Relaxed structures from a DFT study of these cases:
- MoOF4 adsorbed on a full inhibitor layer of aniline (bound by aniline + OH* → C6H6N* + H2O; 4.5 per nm²) on amorphous Al2O3 with 7.2 OH per nm²
- the reaction [C6H6N]* + MoOF4 → F* + [C6H6N]MoOF3 at a full inhibitor layer of aniline (bound by aniline + OH* → C6H6N* + H2O; 4.5 per nm²) on amorphous Al2O3 with 7.2 OH per nm²
- the reaction MoOF4 → MoOF3* + F* at a full inhibitor layer of aniline (bound by aniline + OH* → C6H6N* + H2O; 4.5 per nm²) on amorphous Al2O3 with 7.2 OH per nm²
- the reaction O-H* + MoOF4 → O-MoOF3* + HF at a full inhibitor layer of aniline (bound by aniline + OH* → C6H6N* + H2O; 4.5 per nm²) on amorphous Al2O3 with 7.2 OH per nm²
- MoOF4 adsorbed on a full inhibitor layer of aniline (bound by aniline + OH* → C6H6N* + H2O; 4.5 per nm²), less one molecule per cell, on amorphous Al2O3 with 7.2 OH per nm²
- the reaction [C6H6N]* + MoOF4 → F* + [C6H6N]MoOF3 at a full inhibitor layer of aniline (bound by aniline + OH* → C6H6N* + H2O; 4.5 per nm²), less one molecule per cell, on amorphous Al2O3 with 7.2 OH per nm²
- the reaction O-H* + MoOF4 → O-MoOF3* + HF at a full inhibitor layer of aniline (bound by aniline + OH* → C6H6N* + H2O; 4.5 per nm²), less one molecule per cell, on amorphous Al2O3 with 7.2 OH per nm²

They can include metastable forms and reference structures, such as a clean host or a free molecule. Learned potentials proposed many of the starting structures, and made any amorphous part.

A slab (Al36C30F4H39MoN5O57), relaxed in r2SCAN+rVV10 with the first 52 atoms held:
172
Lattice="10.3634 0 0 -0.0736 10.699 0 0 0 32.5" pbc="T T F"
H 0.559 4.656 6
H 9.607 0.713 6.199
H 5.632 10.403 6.731
O 0.467 5.129 6.829
O 9.748 10.666 6.761
H 9.216 6.821 7.071
O 5.081 10.394 7.52
H 5.85 3.325 7.611
H 1.074 0.032 7.696
O 8.667 6.339 7.703
O 9.895 2.857 7.856
O 7.309 9.059 7.923
O 7.394 1.112 8.008
O 5.21 2.731 8.013
O 2.407 3.369 8.13
Al 9.449 4.684 8.081
Al 1.776 5.05 8.104
O 2.843 6.349 8.106
Al 8.641 10.293 8.097
O 1.708 0.529 8.281
Al 1.059 2.227 8.485
Al 5.694 1.061 8.626
O 7.882 4.029 8.639
O 9.609 8.793 8.656
Al 8.473 2.212 8.85
Al 5.698 9.097 8.78
Al 8.071 7.672 8.858
O 3.776 9.044 9.201
Al 3.864 3.176 9.336
O 0.419 4.942 9.326
O 9.387 0.712 9.424
Al 3.141 7.388 9.432
O 4.031 1.361 9.509
O 6.329 7.542 9.528
Al 2.936 10.63 9.5
O 5.972 10.427 9.972
Al 6.879 4.149 10.114
O 0.801 2.328 10.245
O 5.134 4.168 10.174
Al 10.305 8.272 10.16
O 1.593 7.613 10.329
O 9.011 7.104 10.36
O 7.605 2.534 10.503
O 2.728 4.054 10.619
Al 0.226 0.58 10.739
O 4.096 6.629 10.674
Al 0.954 4.024 10.781
O 1.936 10.629 10.955
O 7.274 5.504 11.122
Al 5.875 6.843 11.183
O 9.971 9.604 11.252
Al 4.009 4.947 11.604
Al 5.867 10.109 11.638
Al 8.896 5.933 11.712
O 10.072 4.553 11.956
Al 7.998 1.805 12.089
Al 1.992 7.283 12.082
O 9.721 1.312 12.208
O 6.367 8.458 12.216
O 4.381 10.556 12.506
O 6.87 0.53 12.592
O 2.495 5.664 12.571
O 5.242 5.957 12.615
O 0.285 7.425 12.662
Al 2.543 10.397 12.682
O 4.47 3.584 12.785
Al 10.098 9.122 12.903
O 7.571 3.111 13.148
O 2.745 8.544 13.068
O 2.315 1.419 13.331
O 8.634 5.925 13.516
O 0.875 10.238 13.53
Al 0.362 1.222 13.725
Al 3.513 2.54 13.813
Al 5.99 3.377 13.751
Al 9.736 4.347 13.825
Al 7.094 8.554 13.904
Al 5.411 0.239 14.024
O 8.841 8.576 13.975
Al 2.282 5.41 14.302
Al 5.16 6.179 14.312
O 0.265 2.89 14.357
O 5.09 1.92 14.494
O 0.582 5.516 14.541
Al 9.963 7.032 14.476
H 1.652 3.363 14.844
O 2.613 3.734 14.799
O 6.507 7.172 14.793
O 6.678 10.042 14.848
O 6.027 4.729 14.912
O 3.519 6.583 14.879
Al 2.875 8.34 14.946
O 4.002 9.906 14.916
O 9.408 0.884 14.977
Al 7.65 5.6 15.095
O 1.023 8.039 15.161
O 8.66 4.127 15.305
Al 8.107 0.053 15.825
Al 9.32 2.547 15.813
H 4.104 9.921 15.887
H 2.015 1.478 16.08
H 6.8 2.149 16.072
N 8.863 6.719 16.082
H 0.944 8.104 16.124
H 8.47 7.64 16.31
N 7.573 1.737 16.591
N 2.931 8.626 16.845
N 8.721 9.573 17.029
H 1.025 6.255 17.064
H 4.525 6.472 17.145
H 2.444 9.484 17.102
H 9.734 9.605 17.085
H 4.046 0.645 17.198
C 2.073 1.485 17.165
N 10.322 2.689 17.337
C 9.257 6.155 17.355
H 5.451 3.031 17.585
H 6.132 9.331 17.561
C 0.219 6.01 17.744
C 3.207 0.989 17.795
C 1.033 2.074 17.917
C 7.269 1.949 17.979
H 9.805 3.199 18.049
H 7.204 5.901 17.952
C 3.183 7.921 18.009
C 4.035 6.804 18.052
C 8.247 5.769 18.238
C 8.17 9.208 18.257
C 6.123 2.649 18.351
C 6.78 9.153 18.417
H 9.013 0.925 18.704
C 8.117 1.463 18.975
C 0.53 5.524 19.01
C 3.321 0.963 19.18
C 4.297 6.156 19.249
C 2.603 8.339 19.226
H 10.062 8.93 19.241
H 1.954 9.208 19.221
C 1.165 2.036 19.324
H 4.993 5.326 19.256
H 1.569 5.422 19.296
C 8.983 8.923 19.361
C 8.552 5.278 19.498
H 4.209 0.564 19.65
C 5.814 2.823 19.695
C 6.227 8.883 19.66
H 5.151 8.864 19.769
C 2.274 1.483 19.936
H 0.368 2.462 19.923
C 9.883 5.168 19.892
H 4.899 3.333 19.97
H 7.75 4.985 20.164
C 7.804 1.644 20.313
C 3.713 6.577 20.441
C 2.865 7.68 20.415
C 8.423 8.638 20.594
C 6.647 2.319 20.684
C 7.04 8.631 20.758
H 10.127 4.8 20.882
H 2.332 1.47 21.019
H 8.464 1.233 21.068
H 2.402 8.032 21.33
H 3.927 6.063 21.368
H 9.072 8.421 21.434
H 6.4 2.449 21.729
H 6.596 8.434 21.726
F 6.041 5.081 21.998
O 8.43 6.252 22.892
Mo 7.024 5.611 23.487
F 5.804 7.003 23.606
F 7.349 3.8 23.722
F 7.144 5.736 25.327

A slab (Al36C30F4H39MoN5O57), relaxed in r2SCAN+rVV10 with the first 52 atoms held:
172
Lattice="10.3634 0 0 -0.0736 10.699 0 0 0 32.5" pbc="T T F"
H 0.559 4.656 6
H 9.607 0.713 6.199
H 5.632 10.403 6.731
O 0.467 5.129 6.829
O 9.748 10.666 6.761
H 9.216 6.821 7.071
O 5.081 10.394 7.52
H 5.85 3.325 7.611
H 1.074 0.032 7.696
O 8.667 6.339 7.703
O 9.895 2.857 7.856
O 7.309 9.059 7.923
O 7.394 1.112 8.008
O 5.21 2.731 8.013
O 2.407 3.369 8.13
Al 9.449 4.684 8.081
Al 1.776 5.05 8.104
O 2.843 6.349 8.106
Al 8.641 10.293 8.097
O 1.708 0.529 8.281
Al 1.059 2.227 8.485
Al 5.694 1.061 8.626
O 7.882 4.029 8.639
O 9.609 8.793 8.656
Al 8.473 2.212 8.85
Al 5.698 9.097 8.78
Al 8.071 7.672 8.858
O 3.776 9.044 9.201
Al 3.864 3.176 9.336
O 0.419 4.942 9.326
O 9.387 0.712 9.424
Al 3.141 7.388 9.432
O 4.031 1.361 9.509
O 6.329 7.542 9.528
Al 2.936 10.63 9.5
O 5.972 10.427 9.972
Al 6.879 4.149 10.114
O 0.801 2.328 10.245
O 5.134 4.168 10.174
Al 10.305 8.272 10.16
O 1.593 7.613 10.329
O 9.011 7.104 10.36
O 7.605 2.534 10.503
O 2.728 4.054 10.619
Al 0.226 0.58 10.739
O 4.096 6.629 10.674
Al 0.954 4.024 10.781
O 1.936 10.629 10.955
O 7.274 5.504 11.122
Al 5.875 6.843 11.183
O 9.971 9.604 11.252
Al 4.009 4.947 11.604
Al 5.865 10.11 11.64
Al 8.895 5.933 11.712
O 10.07 4.551 11.954
Al 7.997 1.805 12.09
Al 1.992 7.284 12.082
O 9.721 1.315 12.204
O 6.366 8.459 12.217
O 4.378 10.555 12.512
O 6.869 0.53 12.594
O 2.492 5.662 12.564
O 5.243 5.956 12.613
O 0.283 7.426 12.66
Al 2.539 10.396 12.682
O 4.473 3.582 12.785
Al 10.096 9.124 12.903
O 2.74 8.546 13.07
O 7.573 3.11 13.151
O 2.313 1.42 13.326
O 8.633 5.924 13.516
O 0.87 10.243 13.531
Al 0.357 1.226 13.723
Al 3.513 2.539 13.808
Al 5.991 3.374 13.754
Al 9.733 4.348 13.824
Al 7.094 8.553 13.906
Al 5.409 0.232 14.03
O 8.84 8.575 13.973
Al 2.281 5.409 14.295
Al 5.163 6.177 14.31
O 0.265 2.892 14.361
O 5.087 1.915 14.494
O 0.582 5.517 14.537
Al 9.966 7.034 14.473
H 1.653 3.364 14.84
O 2.614 3.735 14.791
O 6.51 7.17 14.794
O 6.029 4.727 14.911
O 3.519 6.578 14.867
O 4.009 9.883 14.927
O 6.679 10.039 14.854
O 9.389 0.896 14.96
Al 2.875 8.332 14.954
Al 7.652 5.603 15.099
O 1.023 8.044 15.159
O 8.659 4.128 15.307
Al 8.108 0.059 15.827
Al 9.314 2.549 15.812
H 4.111 9.904 15.897
H 1.988 1.51 16
H 6.788 2.143 16.069
N 8.876 6.719 16.084
H 0.951 8.084 16.125
H 8.482 7.636 16.32
N 7.56 1.737 16.596
N 2.924 8.564 16.866
H 4.061 0.688 17.036
H 1.054 6.255 17.047
H 4.549 6.417 17.024
N 8.78 9.604 17.017
H 9.794 9.654 17.034
C 2.067 1.466 17.082
H 2.443 9.412 17.163
N 10.313 2.643 17.342
C 9.286 6.146 17.35
H 5.424 3.032 17.553
H 6.216 9.379 17.644
C 3.223 0.967 17.666
C 0.252 5.998 17.728
C 1.034 2.006 17.878
C 7.239 1.958 17.979
H 7.239 5.904 17.961
C 4.138 6.747 17.969
C 3.269 7.852 18.002
H 9.805 3.124 18.08
C 8.282 5.759 18.239
C 6.087 2.66 18.331
C 8.279 9.215 18.257
C 6.896 9.162 18.467
H 8.97 0.935 18.74
C 3.362 0.877 19.045
C 8.073 1.481 18.993
C 0.572 5.495 18.986
H 5.243 5.299 19.074
C 4.529 6.11 19.135
H 10.205 8.913 19.164
C 1.191 1.904 19.279
H 1.613 5.385 19.265
C 2.779 8.242 19.266
C 9.131 8.899 19.322
H 2.105 9.09 19.325
H 4.269 0.482 19.482
C 8.596 5.253 19.49
C 5.759 2.847 19.67
C 6.388 8.855 19.719
C 2.319 1.339 19.844
H 0.411 2.308 19.915
H 4.835 3.35 19.929
C 9.93 5.126 19.869
H 5.316 8.843 19.863
H 7.803 4.961 20.167
C 7.746 1.683 20.325
C 4.071 6.537 20.379
C 3.182 7.609 20.43
C 8.615 8.569 20.565
C 6.585 2.363 20.675
H 10.184 4.739 20.847
C 7.239 8.555 20.776
H 2.401 1.282 20.923
H 8.399 1.282 21.092
H 4.506 6.115 21.276
H 2.817 7.972 21.384
H 9.294 8.318 21.371
F 2.085 3.884 21.489
H 6.317 2.509 21.714
H 6.833 8.306 21.749
F 4.366 4.073 22.565
F 1.346 6.05 22.575
Mo 2.72 4.858 22.932
F 3.67 6.31 23.579
O 2.197 4.045 24.275

A slab (Al36C30F4H39MoN5O57), relaxed in r2SCAN+rVV10 with the first 52 atoms held:
172
Lattice="10.3634 0 0 -0.0736 10.699 0 0 0 32.5" pbc="T T F"
H 0.559 4.656 6
H 9.607 0.713 6.199
H 5.632 10.403 6.731
O 0.467 5.129 6.829
O 9.748 10.666 6.761
H 9.216 6.821 7.071
O 5.081 10.394 7.52
H 5.85 3.325 7.611
H 1.074 0.032 7.696
O 8.667 6.339 7.703
O 9.895 2.857 7.856
O 7.309 9.059 7.923
O 7.394 1.112 8.008
O 5.21 2.731 8.013
O 2.407 3.369 8.13
Al 9.449 4.684 8.081
Al 1.776 5.05 8.104
O 2.843 6.349 8.106
Al 8.641 10.293 8.097
O 1.708 0.529 8.281
Al 1.059 2.227 8.485
Al 5.694 1.061 8.626
O 7.882 4.029 8.639
O 9.609 8.793 8.656
Al 8.473 2.212 8.85
Al 5.698 9.097 8.78
Al 8.071 7.672 8.858
O 3.776 9.044 9.201
Al 3.864 3.176 9.336
O 0.419 4.942 9.326
O 9.387 0.712 9.424
Al 3.141 7.388 9.432
O 4.031 1.361 9.509
O 6.329 7.542 9.528
Al 2.936 10.63 9.5
O 5.972 10.427 9.972
Al 6.879 4.149 10.114
O 0.801 2.328 10.245
O 5.134 4.168 10.174
Al 10.305 8.272 10.16
O 1.593 7.613 10.329
O 9.011 7.104 10.36
O 7.605 2.534 10.503
O 2.728 4.054 10.619
Al 0.226 0.58 10.739
O 4.096 6.629 10.674
Al 0.954 4.024 10.781
O 1.936 10.629 10.955
O 7.274 5.504 11.122
Al 5.875 6.843 11.183
O 9.971 9.604 11.252
Al 4.009 4.947 11.604
Al 5.866 10.111 11.639
Al 8.894 5.931 11.711
O 10.072 4.552 11.956
Al 7.998 1.805 12.09
Al 1.995 7.286 12.083
O 9.722 1.314 12.208
O 6.367 8.459 12.214
O 4.379 10.555 12.51
O 6.87 0.531 12.592
O 2.492 5.663 12.565
O 5.243 5.955 12.611
O 0.288 7.431 12.668
Al 2.539 10.398 12.684
O 4.472 3.583 12.782
Al 10.095 9.126 12.903
O 7.571 3.111 13.149
O 2.744 8.547 13.071
O 2.312 1.421 13.326
O 8.636 5.927 13.515
O 0.872 10.241 13.533
Al 0.358 1.224 13.729
Al 3.511 2.541 13.807
Al 5.989 3.375 13.751
Al 9.737 4.349 13.827
Al 7.093 8.553 13.902
Al 5.404 0.237 14.029
O 8.84 8.579 13.974
Al 2.282 5.409 14.297
Al 5.161 6.176 14.308
O 0.268 2.892 14.367
O 5.085 1.919 14.492
O 0.583 5.52 14.541
Al 9.969 7.037 14.476
H 1.643 3.362 14.83
O 2.61 3.733 14.79
O 6.506 7.171 14.789
O 6.671 10.037 14.848
O 6.029 4.728 14.909
O 3.519 6.581 14.863
O 3.991 9.909 14.928
O 9.394 0.893 14.97
Al 2.88 8.336 14.951
Al 7.651 5.605 15.094
O 1.031 8.045 15.174
O 8.66 4.13 15.304
Al 8.098 0.058 15.822
Al 9.31 2.55 15.822
H 4.097 9.935 15.897
H 6.781 2.147 16.048
H 2.037 1.573 16.094
N 8.869 6.728 16.077
H 0.947 8.076 16.139
H 8.475 7.647 16.309
N 7.547 1.737 16.58
N 2.967 8.56 16.864
H 4.698 6.502 16.983
N 8.737 9.599 17.029
H 1.015 6.226 17.106
H 9.75 9.653 17.074
H 4.04 0.667 17.201
C 2.056 1.479 17.175
H 2.463 9.386 17.184
C 9.239 6.143 17.349
N 10.293 2.655 17.361
H 5.379 2.985 17.529
H 6.158 9.315 17.594
C 3.174 0.938 17.797
C 0.19 5.971 17.76
C 0.986 1.999 17.933
H 7.173 5.92 17.895
C 4.204 6.731 17.917
C 7.206 1.934 17.962
C 3.29 7.798 17.973
H 9.761 3.128 18.086
C 8.204 5.753 18.2
C 6.036 2.607 18.309
C 8.208 9.199 18.256
C 6.823 9.116 18.434
H 8.944 0.931 18.724
C 8.036 1.457 18.976
H 5.259 5.214 18.977
C 0.465 5.435 19.016
C 4.529 6.01 19.052
C 3.238 0.788 19.176
C 2.722 8.092 19.233
H 10.118 8.948 19.21
C 1.065 1.838 19.337
H 1.494 5.301 19.326
H 2.021 8.917 19.307
C 9.041 8.901 19.341
C 8.473 5.217 19.448
H 4.113 0.359 19.646
C 5.69 2.768 19.647
C 6.292 8.792 19.673
H 5.218 8.749 19.795
C 2.153 1.222 19.933
H 0.248 2.201 19.95
H 4.759 3.259 19.902
C 9.793 5.061 19.862
H 7.656 4.92 20.096
C 7.693 1.634 20.308
C 3.965 6.314 20.287
C 3.055 7.365 20.363
C 8.505 8.558 20.57
C 6.515 2.285 20.654
C 7.125 8.511 20.75
H 10.013 4.641 20.835
H 2.147 1.047 21.004
H 8.348 1.241 21.077
H 4.24 5.75 21.169
H 2.595 7.619 21.311
H 9.17 8.328 21.395
H 6.233 2.409 21.691
F 1.893 4.542 21.664
H 6.702 8.253 21.712
F 4.045 3.452 22.391
F 0.581 2.555 22.513
Mo 2.273 3.222 22.92
F 2.741 1.462 23.292
O 2.132 3.972 24.388

A slab (Al36C30F3H38MoN5O57), relaxed in r2SCAN+rVV10 with the first 52 atoms held:
170
Lattice="10.3634 0 0 -0.0736 10.699 0 0 0 32.5" pbc="T T F"
H 0.559 4.656 6
H 9.607 0.713 6.199
H 5.632 10.403 6.731
O 0.467 5.129 6.829
O 9.748 10.666 6.761
H 9.216 6.821 7.071
O 5.081 10.394 7.52
H 5.85 3.325 7.611
H 1.074 0.032 7.696
O 8.667 6.339 7.703
O 9.895 2.857 7.856
O 7.309 9.059 7.923
O 7.394 1.112 8.008
O 5.21 2.731 8.013
O 2.407 3.369 8.13
Al 9.449 4.684 8.081
Al 1.776 5.05 8.104
O 2.843 6.349 8.106
Al 8.641 10.293 8.097
O 1.708 0.529 8.281
Al 1.059 2.227 8.485
Al 5.694 1.061 8.626
O 7.882 4.029 8.639
O 9.609 8.793 8.656
Al 8.473 2.212 8.85
Al 5.698 9.097 8.78
Al 8.071 7.672 8.858
O 3.776 9.044 9.201
Al 3.864 3.176 9.336
O 0.419 4.942 9.326
O 9.387 0.712 9.424
Al 3.141 7.388 9.432
O 4.031 1.361 9.509
O 6.329 7.542 9.528
Al 2.936 10.63 9.5
O 5.972 10.427 9.972
Al 6.879 4.149 10.114
O 0.801 2.328 10.245
O 5.134 4.168 10.174
Al 10.305 8.272 10.16
O 1.593 7.613 10.329
O 9.011 7.104 10.36
O 7.605 2.534 10.503
O 2.728 4.054 10.619
Al 0.226 0.58 10.739
O 4.096 6.629 10.674
Al 0.954 4.024 10.781
O 1.936 10.629 10.955
O 7.274 5.504 11.122
Al 5.875 6.843 11.183
O 9.971 9.604 11.252
Al 4.009 4.947 11.604
Al 5.863 10.072 11.62
Al 8.892 5.933 11.727
O 10.074 4.559 11.972
Al 8.043 1.872 12.065
Al 1.988 7.266 12.071
O 9.727 1.346 12.19
O 6.41 8.45 12.185
O 6.921 0.573 12.446
O 2.471 5.641 12.563
O 5.237 5.966 12.627
O 4.468 10.555 12.642
O 0.304 7.439 12.715
O 4.443 3.603 12.79
Al 2.56 10.415 12.822
Al 10.082 9.122 12.901
O 2.793 8.509 13.015
O 7.508 3.125 13.129
O 2.268 1.484 13.258
O 8.647 5.939 13.538
O 0.821 10.256 13.525
Al 0.318 1.235 13.724
Al 5.75 0.509 13.825
Al 3.493 2.538 13.805
Al 5.96 3.477 13.754
Al 9.748 4.375 13.863
Al 7.108 8.575 13.879
O 8.865 8.583 14.044
Al 2.275 5.384 14.297
Al 5.131 6.231 14.33
O 0.243 2.897 14.377
O 5.116 1.984 14.494
O 0.589 5.545 14.601
Al 10.003 7.07 14.568
O 6.717 10.117 14.705
F 3.019 10.184 14.742
O 2.603 3.718 14.818
O 6.515 7.202 14.758
O 9.308 0.894 14.945
H 1.641 3.344 14.868
O 5.994 4.784 14.939
O 3.466 6.572 14.868
Al 2.876 8.394 14.861
Al 7.634 5.616 15.092
O 8.606 4.103 15.287
O 1.108 8.091 15.331
Al 9.257 2.514 15.817
H 0.668 8.747 15.916
Al 8.126 10.566 16
H 1.965 1.486 16.059
N 8.845 6.682 16.14
O 4.143 8.652 16.186
H 6.769 1.922 16.262
H 8.414 7.567 16.409
N 7.61 1.59 16.737
H 0.014 10.401 16.753
F 7.017 9.269 16.867
N 9.577 9.807 16.965
H 3.941 0.566 17.143
C 2.032 1.512 17.142
N 10.3 2.74 17.311
C 9.232 6.057 17.395
H 0.869 6.832 17.438
O 5.888 6.994 17.6
Mo 5.224 8.533 17.609
H 7.307 5.121 17.663
C 3.147 0.969 17.763
C 1.005 2.123 17.892
H 5.483 2.764 17.911
H 3.809 5.752 17.865
H 9.775 3.24 18.023
C 0.116 6.264 17.969
C 7.374 1.76 18.138
C 8.283 5.316 18.096
C 9.765 9.323 18.275
H 1.471 9.897 18.303
C 6.222 2.384 18.612
H 9.213 0.827 18.718
H 7.779 8.585 18.66
F 5.6 10.057 18.652
C 3.673 5.73 18.939
C 0.663 9.456 18.876
H 3.315 3.628 19.004
N 4.001 8.124 19.045
C 8.304 1.287 19.064
C 8.761 8.741 19.065
C 3.254 0.94 19.153
C 1.127 2.068 19.3
C 0.368 5.809 19.256
C 8.542 4.845 19.376
H 4.141 0.55 19.629
C 3.389 4.541 19.581
H 3.723 8.943 19.582
H 1.308 6.046 19.725
C 3.72 6.921 19.673
C 2.214 1.474 19.906
H 0.335 2.5 19.899
H 7.783 4.281 19.901
C 5.997 2.488 19.98
C 9.768 5.11 19.967
C 0.879 9.107 20.199
H 5.096 2.967 20.331
C 8.071 1.386 20.426
C 8.989 8.373 20.38
H 1.855 9.289 20.637
C 6.909 1.982 20.897
H 8.176 7.929 20.944
H 2.254 1.423 20.99
C 3.148 4.52 20.952
H 9.973 4.778 20.979
C 10.228 8.567 20.976
H 8.806 0.979 21.112
C 3.48 6.899 21.053
H 2.906 3.586 21.44
H 3.53 7.823 21.618
C 3.195 5.7 21.684
H 6.717 2.063 21.96
H 0.039 8.29 22.008
H 3.009 5.689 22.752

A slab (Al36C30F4H39MoN5O57), relaxed in r2SCAN+rVV10 with the first 52 atoms held:
172
Lattice="10.3634 0 0 -0.0736 10.699 0 0 0 32.5" pbc="T T F"
H 0.559 4.656 6
H 9.607 0.713 6.199
H 5.632 10.403 6.731
O 0.467 5.129 6.829
O 9.748 10.666 6.761
H 9.216 6.821 7.071
O 5.081 10.394 7.52
H 5.85 3.325 7.611
H 1.074 0.032 7.696
O 8.667 6.339 7.703
O 9.895 2.857 7.856
O 7.309 9.059 7.923
O 7.394 1.112 8.008
O 5.21 2.731 8.013
O 2.407 3.369 8.13
Al 9.449 4.684 8.081
Al 1.776 5.05 8.104
O 2.843 6.349 8.106
Al 8.641 10.293 8.097
O 1.708 0.529 8.281
Al 1.059 2.227 8.485
Al 5.694 1.061 8.626
O 7.882 4.029 8.639
O 9.609 8.793 8.656
Al 8.473 2.212 8.85
Al 5.698 9.097 8.78
Al 8.071 7.672 8.858
O 3.776 9.044 9.201
Al 3.864 3.176 9.336
O 0.419 4.942 9.326
O 9.387 0.712 9.424
Al 3.141 7.388 9.432
O 4.031 1.361 9.509
O 6.329 7.542 9.528
Al 2.936 10.63 9.5
O 5.972 10.427 9.972
Al 6.879 4.149 10.114
O 0.801 2.328 10.245
O 5.134 4.168 10.174
Al 10.305 8.272 10.16
O 1.593 7.613 10.329
O 9.011 7.104 10.36
O 7.605 2.534 10.503
O 2.728 4.054 10.619
Al 0.226 0.58 10.739
O 4.096 6.629 10.674
Al 0.954 4.024 10.781
O 1.936 10.629 10.955
O 7.274 5.504 11.122
Al 5.875 6.843 11.183
O 9.971 9.604 11.252
Al 4.009 4.947 11.604
Al 5.895 10.12 11.638
Al 8.885 5.944 11.686
O 10.007 4.531 11.891
Al 8.038 1.814 12.071
Al 2.028 7.264 12.097
O 9.746 1.291 12.229
O 6.402 8.474 12.228
O 4.417 10.579 12.506
O 6.902 0.565 12.565
O 5.273 5.933 12.586
O 0.294 7.421 12.644
O 2.514 5.67 12.657
Al 2.579 10.405 12.668
O 4.467 3.539 12.805
Al 10.125 9.106 12.894
O 2.779 8.572 13.043
O 7.697 3.158 13.142
O 2.308 1.432 13.279
O 8.582 5.938 13.486
O 0.901 10.198 13.567
Al 0.426 1.172 13.71
Al 6.035 3.383 13.69
Al 9.576 4.319 13.707
Al 3.527 2.489 13.95
Al 7.137 8.567 13.918
Al 5.47 0.268 14.009
O 8.892 8.578 14.007
O 0.282 2.905 14.227
Al 5.201 6.175 14.277
O 0.483 5.434 14.393
Al 9.993 6.991 14.437
O 5.226 1.937 14.486
H 1.162 3.297 14.492
Al 2.23 5.513 14.486
O 2.647 3.8 14.802
O 6.112 4.736 14.836
O 3.622 6.667 14.828
O 6.54 7.184 14.79
O 6.754 10.095 14.816
Al 2.988 8.366 14.935
O 4.053 9.952 14.914
O 9.482 0.949 15.051
Al 7.67 5.625 15.088
O 1.148 7.884 15.135
O 8.689 4.111 15.318
F 2.967 1.798 15.83
Al 8.15 0.065 15.862
Al 9.373 2.594 15.907
H 4.103 10.044 15.884
N 8.899 6.717 16.087
H 1.141 7.837 16.104
H 7.014 2.231 16.235
H 8.486 7.645 16.279
F 2.036 5.357 16.397
O 4.362 4.189 16.714
H 0.718 0.334 16.776
N 7.757 1.763 16.761
Mo 2.843 3.53 16.872
H 5.049 6.796 16.871
N 3.035 8.582 16.875
N 0.446 2.948 17.123
N 8.382 9.444 17.084
H 2.491 9.36 17.242
H 5.847 10.255 17.246
C 9.217 6.206 17.399
H 9.331 9.221 17.35
H 7.335 5.17 17.541
H 5.659 3.064 17.619
H 0.224 3.847 17.559
H 0.837 7.058 17.638
C 0.711 0.629 17.82
C 4.531 6.879 17.816
C 3.491 7.812 17.946
C 7.372 1.928 18.147
F 3.362 2.2 18.074
C 8.251 5.446 18.062
C 0.017 6.522 18.097
C 0.6 1.977 18.159
C 7.532 9.3 18.194
C 6.23 9.812 18.161
C 6.217 2.637 18.437
F 2.373 4.334 18.48
H 0.679 9.32 18.544
H 5.731 5.382 18.742
C 0.686 10.368 18.817
C 4.944 6.106 18.889
H 8.949 0.752 19.005
C 8.09 1.369 19.197
C 2.964 7.964 19.243
C 5.446 9.843 19.301
H 4.469 10.309 19.256
C 8.398 5.063 19.385
C 0.177 6.131 19.424
H 8.97 8.289 19.434
H 2.227 8.728 19.423
C 7.978 8.721 19.387
C 0.649 2.34 19.507
C 5.764 2.785 19.74
H 0.583 3.384 19.772
H 4.84 3.321 19.92
H 7.621 4.485 19.869
H 1.102 6.375 19.926
C 9.544 5.426 20.079
C 0.792 0.027 20.159
C 4.381 6.243 20.15
C 3.398 7.205 20.317
C 0.764 1.375 20.493
C 7.655 1.537 20.504
C 7.174 8.72 20.517
C 5.914 9.303 20.491
C 6.492 2.242 20.789
H 0.755 9.963 20.928
H 4.725 5.639 20.98
H 9.667 5.137 21.116
H 8.225 1.075 21.302
H 2.963 7.382 21.296
H 7.547 8.268 21.429
H 5.295 9.321 21.38
H 0.791 1.679 21.533
H 6.147 2.344 21.811
